Relaxed surfaces of NaPb5Cs6Br18 (P-1)

Miller indices refer to the conventional cell with roughly a = 11.5 Å, b = 14.1 Å, c = 16.4 Å, alpha = 71.3°, beta = 87.6°, gamma = 67.6°. A slab's termination, or an adsorbate's site, needn't be the most stable one. Unless it was free, the lattice is the bulk crystal's, which may come from another functional.

A (010) slab (36 Br, 12 Cs, 2 Na and 10 Pb atoms), relaxed in r2SCAN+rVV10 with the first 20 atoms held:
60
Lattice="11.4584 0 0 -0.3863 16.3425 0 0 0 29.0804" pbc="T T F"
Br -0.059 6.162 12.648
Br 4.873 1.62 12.731
Br 5.871 9.817 12.783
Br -0.25 14.403 12.755
Br 8.238 3.704 14.039
Cs 8.39 7.589 14.208
Cs 2.809 7.851 14.313
Br 2.305 11.442 14.374
Pb 5.34 3.901 14.54
Na 11.069 3.901 14.54
Na 5.147 12.072 14.54
Pb 10.876 12.072 14.54
Br 7.989 12.703 14.707
Cs 7.485 16.293 14.767
Cs 2.29 0.214 14.872
Br 2.442 4.099 15.041
Br 5.808 6.182 16.35
Br 10.544 9.742 16.325
Br 4.423 14.328 16.298
Br 10.739 1.64 16.432
Br 11.112 1.755 8.42
Br 0.096 5.622 8.669
Br 10.577 13.798 8.897
Br 5.735 2.615 9.068
Br 2.299 16.052 9.96
Pb 5.547 0.14 10.398
Cs 2.485 3.579 10.355
Pb 11.17 7.778 10.37
Pb 10.898 16.188 10.356
Cs 8.898 3.717 10.475
Br 8.231 7.3 10.469
Pb 5.424 8.139 10.622
Br 2.563 8.787 10.712
Cs 2 12.397 10.869
Br 8.052 16.338 11.099
Cs 8.038 12.645 11.155
Br 4.985 5.826 12.157
Br 10.48 10.298 12.214
Br 4.936 13.994 12.29
Br 0.139 1.944 12.432
Br 10.541 5.858 16.649
Br 5.357 10.151 16.79
Br 5.695 1.976 16.924
Br -0.187 13.847 16.866
Cs 2.256 11.5 17.925
Br 2.242 7.807 17.982
Cs 8.294 11.748 18.211
Br 7.731 15.358 18.368
Pb 4.87 16.006 18.458
Br 2.449 0.503 18.612
Cs 1.782 4.085 18.605
Pb 10.968 0.025 18.711
Cs 8.196 4.224 18.725
Pb 5.133 7.662 18.683
Pb 10.854 7.957 18.724
Br 7.995 8.093 19.121
Br 4.945 5.187 20.012
Br 11.175 10.347 20.184
Br 10.584 2.181 20.411
Br 11.026 6.047 20.66

A (232) slab (108 Br, 36 Cs, 6 Na and 30 Pb atoms), relaxed in r2SCAN+rVV10 with the first 68 atoms held:
180
Lattice="19.74 0 0 -0.4039 28.4647 0 0 0 29.0631" pbc="T T F"
Br 18.852 1.581 12.287
Br 17.652 22.36 12.256
Br 5.224 25.25 12.337
Br 18.507 8.962 12.355
Br 1.689 5.904 12.645
Br 8.146 22.192 12.627
Br 8.205 1.108 12.695
Br 9.002 8.793 12.726
Br 14.699 10.79 12.711
Br 15.498 18.23 12.718
Br 14.439 24.911 12.734
Br 2.165 27.827 12.722
Br 15.019 3.104 12.794
Br 1.745 12.529 12.771
Br 7.906 15.508 12.821
Br 1.394 20.214 12.754
Br 5.425 7.207 13.823
Br 11.832 16.668 13.879
Br 18.287 26.224 13.918
Cs 8.494 18.94 14.15
Cs 18.421 4.644 14.348
Cs 2.08 9.254 14.275
Cs 11.448 23.383 14.308
Cs 14.925 28.223 14.288
Br 15.65 6.938 14.393
Cs 5.034 13.811 14.416
Br 2.421 16.412 14.367
Br 8.835 25.913 14.377
Pb 10.358 0.176 14.545
Pb 3.783 4.968 14.506
Pb 13.558 4.987 14.544
Na 6.886 9.669 14.532
Na 16.756 9.669 14.532
Pb 0.214 14.352 14.519
Pb 13.307 19.11 14.486
Pb 3.414 19.162 14.518
Pb 6.684 23.902 14.532
Pb 16.554 23.902 14.532
Pb 0.465 0.229 14.577
Cs 8.738 5.527 14.647
Pb 9.989 14.37 14.557
Br 11.351 2.926 14.696
Br 17.862 12.4 14.67
Cs 15.091 14.694 14.715
Br 4.534 21.89 14.686
Cs 11.692 10.085 14.788
Cs 18.183 19.58 14.775
Cs 1.92 24.42 14.755
Cs 5.278 0.399 14.913
Br 14.821 21.579 15.145
Br 1.941 2.671 15.184
Br 8.347 12.132 15.24
Br 5.866 3.831 16.242
Br 18.014 1.109 16.345
Br 12.027 6.809 16.292
Br 4.77 10.545 16.337
Br 18.493 16.235 16.27
Br 11.203 19.977 16.341
Br 18.67 22.892 16.329
Br 11.974 27.589 16.309
Br 18.813 8.548 16.352
Br 12.083 13.435 16.418
Br 5.567 18.231 16.368
Br 5.222 25.612 16.436
Br 15.005 10.376 16.708
Br 8.144 22.553 16.726
Br 14.66 17.757 16.776
Br 15.456 25.443 16.807
Br 5.473 3.636 8.545
Br 1.99 5.623 8.718
Br 14.342 18.045 8.837
Br 15.047 24.41 8.769
Br 8.985 1.375 8.9
Br 7.826 8.743 8.925
Br 15.661 10.683 8.901
Br 8.64 14.904 8.929
Br 2.249 20.368 8.918
Br 0.911 27.667 8.964
Br 14.43 4.064 9.055
Br 1.148 13.699 9.111
Br 11.779 9.504 9.843
Br 18.175 19.223 9.78
Br 5.493 0.045 10.029
Cs 5.034 6.915 10.279
Br 2.269 9.362 10.331
Pb 6.967 16.641 10.348
Pb 16.493 17.021 10.318
Pb 13.29 25.937 10.312
Pb 6.957 2.395 10.403
Cs 2.119 2.471 10.389
Pb 16.461 2.687 10.385
Pb 0.367 7.202 10.416
Pb 9.841 7.515 10.404
Pb 13.626 11.843 10.382
Pb 3.213 12.253 10.361
Cs 11.664 16.28 10.371
Br 8.979 18.73 10.404
Cs 14.923 21.219 10.395
Br 11.029 24.021 10.428
Cs 17.92 25.834 10.423
Pb 2.92 26.393 10.402
Na 0.161 21.424 10.464
Br 15.186 28.259 10.464
Cs 1.784 17.182 10.561
Na 9.921 21.406 10.614
Br 17.911 5.2 10.739
Cs 15.105 7.548 10.769
Cs 8.256 11.844 10.769
Cs 8.338 26.509 10.801
Br 4.65 14.728 10.852
Cs 11.663 2.836 10.967
Br 8.397 4.759 10.965
Cs 18.131 12.271 10.983
Br 14.931 14.413 10.977
Cs 4.515 21.848 11.052
Br 1.392 24.08 11.112
Br 5.194 18.554 12.229
Br 11.557 27.898 12.167
Br 12.045 6.223 12.318
Br 18.59 15.741 12.306
Br 11.959 20.431 12.253
Br 5.054 3.272 12.369
Br 5.265 10.871 12.361
Br 11.271 12.992 12.369
Br 2.501 6.347 16.694
Br 8.507 8.468 16.702
Br 1.727 13.115 16.745
Br 8.718 16.067 16.694
Br 8.578 0.784 16.834
Br 14.922 3.597 16.757
Br 1.409 27.372 16.81
Br 1.811 19.905 16.896
Br 11.976 23.723 17.951
Cs 8.853 25.956 18.011
Br 18.581 4.926 18.086
Cs 15.381 7.067 18.08
Br 5.375 14.579 18.098
Cs 2.11 16.503 18.096
Br 9.122 4.61 18.211
Cs 5.516 7.494 18.294
Cs 18.407 11.79 18.294
Br 15.602 14.138 18.324
Cs 5.03 21.294 18.262
Na 3.448 26.397 18.449
Cs 11.988 2.156 18.502
Pb 13.405 12.137 18.647
Br 17.922 19.545 18.599
Cs 15.189 21.969 18.64
Br 2.339 23.783 18.635
Na 13.208 26.379 18.599
Br 4.793 0.608 18.659
Pb 17.019 2.318 18.745
Pb 6.805 2.697 18.716
Cs 2.108 3.058 18.692
Pb 10.559 7.085 18.702
Pb 0.146 7.495 18.681
Br 11.503 9.976 18.732
Pb 3.931 11.824 18.659
Pb 17.051 16.651 18.679
Pb 6.815 16.943 18.661
Cs 11.653 16.867 18.674
Pb 10.448 21.41 18.661
Cs 18.185 26.584 18.668
Cs 8.738 12.424 18.784
Pb 0.079 21.866 18.751
Br 8.279 19.294 19.034
Br 1.993 9.834 19.22
Br 15.337 0.115 19.283
Br 12.624 5.64 19.952
Br 19.082 15.274 20.008
Br 5.132 4.434 20.134
Br 5.946 10.596 20.138
Br 12.457 20.136 20.099
Br 11.119 27.435 20.145
Br 19.171 1.293 20.226
Br 17.851 8.655 20.162
Br 4.787 17.963 20.163
Br 11.782 13.715 20.345
Br 18.061 23.393 20.294
Br 8.299 15.703 20.518

A (101) slab (72 Br, 24 Cs, 4 Na and 20 Pb atoms), relaxed in r2SCAN+rVV10 with the first 54 atoms held:
120
Lattice="14.0996 0 0 0.6041 19.7307 0 0 0 32.1618" pbc="T T F"
Br 12.699 11.644 12.413
Br 3.999 15.336 12.417
Cs 9.434 1.792 13.537
Cs 4.949 8.323 13.538
Cs 14.329 14.921 13.647
Br 2.679 1.266 13.921
Pb 4.812 3.354 14.028
Br 6.927 5.31 13.988
Na 9.598 6.595 14.025
Pb 14.383 9.837 14.023
Na 9.9 16.461 14.025
Br 12.098 18.452 13.953
Pb 14.683 19.725 13.961
Br 12.269 7.881 14.062
Br 2.416 11.925 14.13
Pb 5.116 13.197 14.089
Br 7.701 14.47 14.097
Cs 5.47 18 14.403
Cs 14.247 4.868 14.512
Cs 9.761 11.399 14.513
Br 6.496 1.547 15.638
Br 1.701 17.586 15.633
Br 10.667 4.446 15.68
Br 1.985 8.103 15.703
Br 6.148 10.973 15.729
Br 11.386 14.663 15.718
Br 13.476 1.528 16.433
Br 3.612 4.384 16.491
Br 9.039 8.075 16.515
Br 13.213 10.993 16.475
Br 4.479 14.692 16.511
Br 8.702 17.604 16.466
Cs 7.391 4.81 17.566
Cs 12.356 17.937 17.585
Cs 2.676 11.486 17.812
Br 4.943 18.605 18.043
Br 9.72 1.26 18.133
Pb 11.846 3.312 18.146
Pb 7.388 9.767 18.122
Pb 12.148 13.177 18.146
Br 0.666 14.557 18.062
Pb 7.669 19.728 18.087
Br 13.972 5.363 18.16
Pb 2.528 6.625 18.206
Br 9.53 11.796 18.231
Pb 2.809 16.587 18.171
Br 5.253 7.749 18.25
Cs 7.52 14.868 18.481
Cs 2.202 1.813 18.727
Cs 11.94 8.417 18.708
Br 1.495 8.75 19.827
Br 11.084 15.361 19.817
Br 1.158 18.279 19.778
Br 10.216 5.096 19.86
Br 8.971 7.771 8.419
Br 9 17.481 8.398
Br 13.384 1.099 8.503
Br 4.063 4.313 8.516
Br 13.609 10.808 8.596
Br 4.596 14.265 8.577
Br 14.091 5.223 9.56
Pb 11.985 3.19 9.781
Pb 2.661 6.349 9.764
Pb 7.565 9.701 9.835
Pb 7.743 19.521 9.816
Br 9.482 1.633 9.855
Br 5.013 8.141 9.884
Br 9.579 11.789 9.861
Pb 12.265 12.93 9.89
Pb 3.084 16.214 9.861
Cs 2.714 11.537 10.09
Br 0.666 14.526 10.052
Br 5.09 18.326 10.135
Cs 7.237 5.132 10.222
Cs 12.059 18.234 10.218
Cs 2.321 1.709 10.341
Cs 11.914 8.232 10.47
Cs 7.588 14.921 10.518
Br 5.931 2.084 11.649
Br 1.312 18.188 11.589
Br 10.478 5.057 11.701
Br 1.423 8.577 11.656
Br 5.919 11.663 11.738
Br 11.085 15.124 11.705
Br 13.007 2.232 12.263
Br 3.111 5.166 12.304
Br 8.461 8.67 12.284
Br 8.491 18.348 12.254
Br 5.787 11.794 19.801
Br 5.884 2.255 19.861
Br 3.99 15.278 20.451
Br 8.361 18.245 20.479
Br 13.012 2.075 20.583
Br 3.25 5.097 20.552
Br 8.446 8.627 20.57
Br 12.957 11.647 20.562
Cs 9.445 1.701 21.783
Cs 14.528 15.014 21.786
Cs 4.693 8.394 21.875
Br 2.522 11.815 21.996
Cs 9.705 11.655 22.142
Cs 5.073 18.301 22.109
Cs 14.151 5.142 22.226
Br 7.602 14.695 22.174
Br 12.116 18.403 22.187
Br 2.468 1.625 22.343
Br 11.991 8.154 22.338
Na 0.423 9.789 22.334
Pb 5.109 12.983 22.271
Pb 10.125 16.371 22.322
Na 0.678 19.579 22.339
Pb 4.921 3.168 22.359
Pb 9.686 6.397 22.357
Br 6.96 5.298 22.536
Br 6.385 1.225 23.687
Br 10.941 4.364 23.749
Br 1.775 7.804 23.744
Br 6.423 10.984 23.678
Br 11.522 14.417 23.701
Br 2.04 17.53 23.661

A (01-2) slab (72 Br, 24 Cs, 4 Na and 20 Pb atoms), relaxed in r2SCAN+rVV10 with the first 29 atoms held:
120
Lattice="11.4584 0 0 0.0055 34.9132 0 0 0 28.1413" pbc="T T F"
Cs 2.834 20.451 13.4
Cs 2.857 8.685 13.452
Cs 8.734 8.798 13.711
Cs 8.704 20.421 13.679
Cs 2.801 31.966 13.716
Br 4.914 11.984 13.922
Br 4.846 17.093 13.936
Br 4.815 23.655 13.937
Br 4.878 28.748 13.944
Cs 8.726 31.888 13.857
Br 4.861 0.352 13.983
Br 4.905 5.481 13.963
Br 0.274 6.18 13.992
Br 0.338 11.272 13.999
Br 0.306 17.835 14
Br 0.239 22.944 14.014
Br 0.247 29.446 13.973
Br 0.291 34.576 13.953
Cs 7.885 3.039 14.079
Cs 2.351 2.961 14.219
Cs 7.877 26.129 14.225
Cs 7.907 14.507 14.257
Cs 2.318 14.477 14.536
Cs 2.295 26.243 14.483
Br 8.236 6.236 16.219
Br 8.248 34.608 16.22
Br 8.23 11.315 16.273
Br 8.183 17.852 16.257
Br 8.176 22.908 16.286
Br 10.9 0.595 8.134
Br 10.985 5.271 8.102
Br 10.971 23.747 8.293
Br 10.943 28.507 8.331
Cs 2.222 2.951 8.733
Cs 2.208 26.126 8.769
Cs 8.481 2.992 9.101
Cs 8.527 26.103 9.154
Br 2.696 11.304 10.627
Br 2.683 23.015 10.595
Br 5.298 26.148 10.65
Br 2.633 29.382 10.597
Br 2.611 34.63 10.564
Br 5.288 2.919 10.7
Br 2.693 5.955 10.697
Br 2.625 17.838 10.676
Pb 11.233 5.881 10.832
Br 5.5 14.549 10.787
Pb 11.181 34.87 10.838
Br 11.021 8.792 10.867
Br 11 20.354 10.894
Br 10.882 31.946 10.883
Pb 11.297 23.213 11.041
Pb 11.246 29.113 11.105
Na 5.498 5.914 11.236
Pb 5.515 11.653 11.221
Pb 11.249 17.4 11.193
Pb 5.477 17.452 11.238
Pb 5.464 29.064 11.233
Pb 5.439 0.018 11.281
Pb 11.331 11.657 11.28
Na 5.505 23.213 11.261
Br 11.338 2.865 11.508
Br 8.321 5.607 11.54
Br 5.871 8.802 11.489
Br 5.856 20.328 11.486
Br 11.42 26.179 11.607
Br 8.344 0.299 11.719
Br 8.38 23.539 11.65
Br 8.371 28.73 11.742
Br 5.809 31.978 11.698
Br 8.418 11.886 11.764
Br 0.014 14.587 11.761
Br 8.391 17.256 11.917
Br 10.791 2.968 16.227
Br 5.158 8.715 16.366
Br 5.018 20.328 16.407
Br 8.269 29.159 16.362
Br 5.266 32.063 16.437
Br 10.733 14.506 16.455
Br 10.793 26.173 16.619
Pb 11.145 0.017 16.65
Pb 11.149 5.864 16.682
Na 11.07 11.632 16.726
Pb 11.048 17.315 16.748
Pb 5.296 23.237 16.814
Pb 5.369 5.796 16.857
Pb 11.037 23.273 16.933
Na 11.071 29.135 16.901
Pb 5.328 11.661 17.035
Pb 5.375 29.128 16.982
Br 11.319 32.057 17.018
Br 5.737 2.959 17.077
Br 5.624 14.535 17.112
Pb 5.326 17.431 17.085
Br 5.434 26.174 17.063
Br 2.451 28.924 17.099
Pb 5.439 0.028 17.172
Br 2.52 5.517 17.342
Br 11.314 8.767 17.344
Br 2.437 11.863 17.322
Br 2.535 0.208 17.414
Br 11.325 20.299 17.365
Br 2.443 23.592 17.407
Br 2.425 17.136 17.509
Cs 8.078 8.791 18.816
Cs 8.304 31.666 18.977
Cs 8.144 20.598 19.053
Cs 2.93 8.754 19.201
Cs 2.775 31.826 19.202
Cs 2.916 20.466 19.332
Cs 8.272 26.489 19.271
Cs 1.779 26.428 19.503
Br 5.664 6.376 19.631
Br 5.637 23.011 19.725
Br 5.617 11.098 19.77
Br 5.678 18.145 19.783
Br 10.556 23.605 19.772
Br 10.789 29.03 19.78
Br 5.616 29.317 19.833
Br 5.735 34.095 19.814

A (11-1) slab (72 Br, 24 Cs, 4 Na and 20 Pb atoms), relaxed in r2SCAN+rVV10 with the first 48 atoms held:
120
Lattice="14.2579 0 0 -0.028 20.1835 0 0 0 31.6089" pbc="T T F"
Br 2.292 11.844 13.346
Br 7.127 4.994 13.384
Br 11.922 18.45 13.433
Cs 13.852 5.465 13.604
Cs 9.206 12.251 13.659
Pb 4.778 3.379 13.803
Na 9.496 6.718 13.833
Pb 4.72 13.514 13.823
Na 9.482 16.81 13.833
Cs 4.57 18.79 13.807
Pb -0.013 20.105 13.844
Pb 14.214 10.057 13.863
Cs 0.136 14.829 13.859
Cs 9.786 1.185 14.008
Cs 5.14 7.971 14.062
Br 7.043 15.169 14.233
Br 2.442 1.591 14.32
Br 11.866 8.442 14.282
Br 6.452 1.556 15.416
Br 10.631 4.468 15.367
Br 1.714 8.281 15.389
Br 5.848 11.283 15.426
Br 1.127 17.943 15.435
Br 11.174 15.014 15.451
Br 13.073 1.118 16.241
Br 4.149 4.903 16.247
Br 8.269 7.874 16.213
Br 3.442 14.616 16.242
Br 8.677 18.31 16.158
Br 13.59 11.672 16.257
Br 0.076 4.963 17.235
Br 9.484 11.772 17.326
Br 4.654 18.538 17.477
Cs 11.975 18.107 17.606
Pb 11.892 3.39 17.695
Cs 7.455 4.669 17.703
Cs 2.681 11.389 17.748
Pb 2.403 6.665 17.849
Pb 7.115 10.077 17.817
Pb 11.828 13.488 17.786
Pb 7.101 20.168 17.817
Cs 11.55 8.765 17.886
Cs 6.775 15.484 17.932
Pb 2.339 16.764 17.94
Cs 2.256 2.046 18.029
Br 9.577 1.615 18.158
Br 4.746 8.381 18.308
Br 14.155 15.191 18.399
Br 8.729 17.994 8.337
Br 8.529 7.851 8.426
Br 13.373 11.223 8.414
Br 3.953 14.563 8.437
Br 13.392 1.075 8.46
Br 4.08 4.595 8.543
Br 0.031 5.025 9.614
Br 9.387 11.85 9.676
Pb 2.536 16.587 9.701
Br 4.736 18.491 9.665
Pb 12.03 3.158 9.805
Pb 2.533 6.524 9.817
Cs 2.376 11.629 9.847
Pb 11.947 13.258 9.764
Pb 7.304 19.91 9.774
Cs 7.431 4.77 9.926
Pb 7.238 9.854 9.872
Cs 11.933 18.288 9.942
Br 0.059 15.02 10.143
Cs 2.143 1.983 10.246
Br 9.58 1.585 10.306
Cs 11.521 8.726 10.322
Cs 7.007 15.473 10.305
Br 4.664 8.478 10.379
Br 1.147 18.878 11.448
Br 5.553 1.809 11.466
Br 10.715 5.416 11.493
Br 0.696 8.551 11.452
Br 5.87 12.247 11.472
Br 10.395 15.266 11.537
Br 12.522 11.992 12.235
Br 3.44 15.728 12.242
Br 7.859 18.665 12.207
Br 13.046 2.213 12.276
Br 2.992 5.316 12.332
Br 8.277 8.957 12.298
Br 0.647 8.649 19.341
Br 5.912 12.263 19.297
Br 0.984 19.075 19.329
Br 5.611 1.892 19.372
Br 10.664 5.58 19.399
Br 10.107 15.389 19.374
Br 8.328 8.833 20.147
Br 12.973 2.185 20.192
Br 3.156 5.192 20.23
Br 12.557 11.95 20.236
Br 7.861 18.666 20.164
Br 3.507 15.613 20.302
Br 7.133 5.05 21.4
Br 2.249 11.909 21.37
Cs 9.069 12.148 21.48
Br 11.768 18.566 21.454
Cs 4.482 18.977 21.542
Cs 14.047 5.372 21.557
Cs 9.256 1.695 21.73
Br 2.274 1.762 21.832
Na 4.868 3.2 21.828
Pb 0.135 9.976 21.796
Na 4.852 13.187 21.804
Pb 0.049 20.111 21.785
Pb 9.596 6.511 21.869
Cs 4.955 8.243 21.87
Cs 0.089 14.994 21.92
Br 7.03 15.202 21.878
Pb 9.502 16.613 21.866
Br 11.891 8.387 22.011
Br 1.617 8.083 23.206
Br 10.982 14.712 23.249
Br 1.354 18.123 23.236
Br 10.919 4.509 23.259
Br 6.177 11.204 23.251
Br 6.2 1.296 23.362

A (011) slab (36 Br, 12 Cs, 2 Na and 10 Pb atoms), relaxed in r2SCAN+rVV10 with the first 30 atoms held:
60
Lattice="11.4584 0 0 5.1469 17.1957 0 0 0 25.5631" pbc="T T F"
Br 6.194 2.875 10.824
Br 2.697 5.102 10.77
Br 11.759 8.616 10.807
Br 8.178 10.873 10.792
Br 5.775 14.32 10.833
Br 13.771 16.686 10.966
Pb 5.551 5.741 11.139
Pb 11.282 5.653 11.176
Pb 11.049 11.426 11.216
Pb 5.318 11.514 11.179
Na 5.144 17.181 11.178
Pb 10.873 17.181 11.178
Br 2.829 0.481 11.389
Br 10.825 2.846 11.522
Br 4.841 8.551 11.548
Br 10.406 14.291 11.531
Br 8.422 6.294 11.564
Br 13.903 12.064 11.585
Cs 2.346 2.96 13.964
Cs 8.271 3.101 14.043
Cs 7.823 14.829 14.037
Br 5.902 0.287 14.118
Br 5.269 5.292 14.078
Br 11.74 6.061 14.06
Cs 7.901 8.87 14.135
Br 10.728 11.15 14.066
Br 5.669 11.809 14.084
Cs 13.404 14.569 14.15
Br 16.272 16.941 14.116
Cs 13.771 9.149 14.165
Br 10.728 17.045 8.247
Br 5.294 17.153 8.198
Br 11.038 5.4 8.254
Br 5.8 6.104 8.272
Br 5.023 11.27 8.291
Br 11.25 11.778 8.276
Cs 2.763 2.384 8.474
Cs 2.92 8.314 8.497
Cs 8.743 8.253 8.505
Cs 8.366 14.263 8.535
Cs 8.885 2.282 8.552
Cs 14.216 14.199 8.572
Br 8.417 6.145 16.365
Br 10.455 14.356 16.45
Br 10.906 2.868 16.51
Br 5.001 8.601 16.542
Br 13.932 11.931 16.53
Br 2.806 0.478 16.554
Pb 11.344 0.037 16.868
Pb 5.504 5.657 16.858
Pb 11.325 5.918 16.87
Pb 5.366 11.532 16.889
Na 11.003 11.512 16.933
Pb 10.816 17.139 16.929
Br 6.237 2.907 17.235
Br 2.689 5.073 17.172
Br 11.78 8.659 17.17
Br 8.15 10.915 17.159
Br 5.779 14.365 17.201
Br 13.684 16.599 17.226

A (001) slab (36 Br, 12 Cs, 2 Na and 10 Pb atoms), relaxed in r2SCAN+rVV10 with the first 23 atoms held:
60
Lattice="11.4584 0 0 5.5333 12.9684 0 0 0 31.1353" pbc="T T F"
Br 11.171 10.392 12.722
Br 3.223 0.799 13.313
Br 11.121 6.298 13.548
Pb 6.096 0.191 13.628
Pb 0.368 0.186 13.723
Br 6.545 6.97 13.794
Br 14.489 12.529 14.032
Br 6.448 2.928 14.644
Br 11.506 2.621 15.228
Cs 15.01 9.085 15.209
Cs 9.14 8.935 15.446
Br 3.229 5.331 15.607
Br 6.612 11.547 16.064
Pb 6.116 5.381 16.257
Na 11.845 5.381 16.257
Br 11.152 12.184 16.449
Br 9.003 5.431 16.907
Cs 3.091 1.827 17.067
Cs 8.68 1.677 17.304
Br 12.183 8.141 17.285
Br 5.784 7.834 17.87
Br 14.733 11.201 18.482
Br 5.686 3.792 18.72
Br 8.715 2.771 8.312
Pb 11.62 2.781 8.48
Br 5.6 9.359 8.642
Na 5.868 2.837 8.783
Br 3.084 2.146 8.904
Br 11.822 9.729 8.882
Br 11.776 5.301 9.618
Cs 8.9 11.652 10.061
Br 5.541 5.222 10.285
Cs 14.58 11.534 10.286
Br 8.734 7.785 10.595
Br 6.49 1.004 10.907
Br 11.26 1.549 11.005
Pb 5.898 7.948 10.986
Pb 11.582 8.001 11.108
Br 14.505 8.009 11.692
Cs 8.692 4.171 11.907
Cs 2.629 4.202 12.233
Br 6.169 10.552 12.31
Pb 6.143 10.621 18.928
Pb 11.867 10.61 18.853
Br 12.708 4.4 18.998
Br 8.999 9.97 19.082
Br 0.962 0.402 19.888
Cs 9.635 6.609 20.216
Br 6.146 0.296 20.254
Cs 3.327 7.077 20.452
Br 9.248 2.91 20.853
Pb 6.307 3.25 21.409
Pb 12.237 3.204 21.462
Br 12.205 9.542 21.533
Br 5.798 9.861 21.694
Cs 14.727 12.32 21.85
Br 6.464 5.956 21.974
Cs 8.983 11.861 22.1
Br 3.544 2.641 22.371
Br 12.13 5.694 22.668

A (012) slab (72 Br, 24 Cs, 4 Na and 20 Pb atoms), relaxed in r2SCAN+rVV10 with the first 66 atoms held:
120
Lattice="11.4584 0 0 -0.7782 25.7034 0 0 0 33.4486" pbc="T T F"
Br 8.429 15.95 12.686
Br 3.031 2.092 13.187
Pb 0.171 2.838 13.243
Br 5.902 9.49 13.16
Pb -0.13 15.71 13.191
Br -0.054 22.332 13.155
Pb 5.902 2.777 13.316
Pb 5.57 15.598 13.319
Br 8.756 3.513 13.356
Br 11.125 9.007 13.404
Br 5.005 21.736 13.438
Br 2.703 15.226 13.828
Br 6.612 0.086 14.223
Cs 2.676 7.088 14.29
Br 10.781 12.934 14.254
Cs 8.258 6.908 14.508
Cs 8.729 19.245 14.628
Cs 2.851 19.065 14.846
Br 11.152 0.364 14.913
Br 6.205 13.219 14.882
Br 2.824 10.927 15.308
Br 0.522 4.417 15.699
Br 5.861 17.146 15.732
Pb -0.043 10.555 15.817
Br 8.23 22.64 15.78
Pb -0.374 23.376 15.82
Pb 5.658 10.443 15.945
Pb 5.357 23.315 15.893
Br 2.497 24.061 15.949
Br 5.581 3.821 15.982
Br -0.374 16.663 15.976
Br 8.557 10.203 16.45
Br 5.196 7.77 16.845
Br 0.269 20.679 16.837
Cs 8.624 2.082 16.976
Cs 2.754 1.819 17.075
Cs 8.715 14.187 17.317
Cs 3.182 14.348 17.323
Br 0.62 8.16 17.445
Br 4.9 20.969 17.473
Br 8.762 5.76 17.911
Br 0.259 12.218 18.277
Br 5.815 24.985 18.28
Br 8.362 18.799 18.425
Pb 0.19 5.41 18.461
Na 5.92 5.41 18.461
Br 2.699 17.725 18.497
Pb -0.199 18.262 18.461
Na 5.531 18.262 18.461
Br 5.246 11.54 18.642
Br -0.657 24.307 18.644
Br 3.077 5.061 19.011
Br 6.161 15.555 19.449
Br 11.219 2.661 19.477
Cs 7.879 22.176 19.599
Cs 2.346 22.337 19.605
Cs 9.085 9.002 19.847
Cs 3.215 8.739 19.946
Br 6.644 3.051 20.077
Br 10.792 15.846 20.085
Br 3.283 0.618 20.472
Br 6.258 7 20.94
Br -0.023 19.862 20.946
Pb 6.181 0.378 20.977
Br 8.564 12.463 20.973
Pb 5.704 13.209 21.028
Br 5.649 5.822 8.377
Cs 3.193 3.646 9.854
Cs 8.646 4.123 9.853
Br 5.632 23.625 9.919
Cs 2.674 16.864 9.962
Br 2.519 20.838 10.044
Pb 5.664 7.768 10.404
Br 6.093 1.718 10.568
Br 8.657 7.702 10.58
Br 2.73 8.499 10.554
Br 0.212 14.369 10.627
Br 11.333 1.456 10.692
Pb 5.489 20.971 10.696
Br 5.166 14.053 10.846
Na 0.002 7.866 10.867
Na -0.21 20.699 10.865
Br 8.414 20.857 11.166
Br 0.571 5.249 11.634
Cs 2.507 11.882 11.962
Cs 8.195 12.152 11.968
Br 5.145 18.133 12.022
Cs 2.859 24.39 12.068
Cs 8.406 24.434 12.117
Br 5.365 5.659 12.273
Br 0.393 18.373 12.308
Br 2.835 13.737 20.984
Pb 0.39 0.208 21.182
Pb 0.01 13.087 21.159
Br -0.037 6.574 21.256
Br 5.103 19.213 21.322
Br 8.206 25.625 21.647
Br 4.939 23.135 21.913
Br 0.466 10.425 22.016
Cs 8.229 17.324 21.996
Cs 2.17 17.043 22.307
Cs 3.232 4.038 22.403
Cs 9.191 3.961 22.476
Br 0.282 23.535 22.52
Br 5.475 10.688 22.59
Br 8.26 20.936 22.992
Br 0.583 1.839 23.391
Br 3.111 7.467 23.395
Br 6.074 14.737 23.392
Pb 5.334 20.891 23.504
Pb 6.007 7.712 23.604
Br -0.345 14.229 23.675
Pb -0.312 20.688 23.658
Pb 0.255 7.786 23.817
Br 8.848 8.528 23.773
Br 2.569 20.235 24.166
Br 6.248 5.005 24.312
Br 10.768 18.062 24.45
Cs 8.314 12.089 24.465
Br 0.056 5.3 24.937
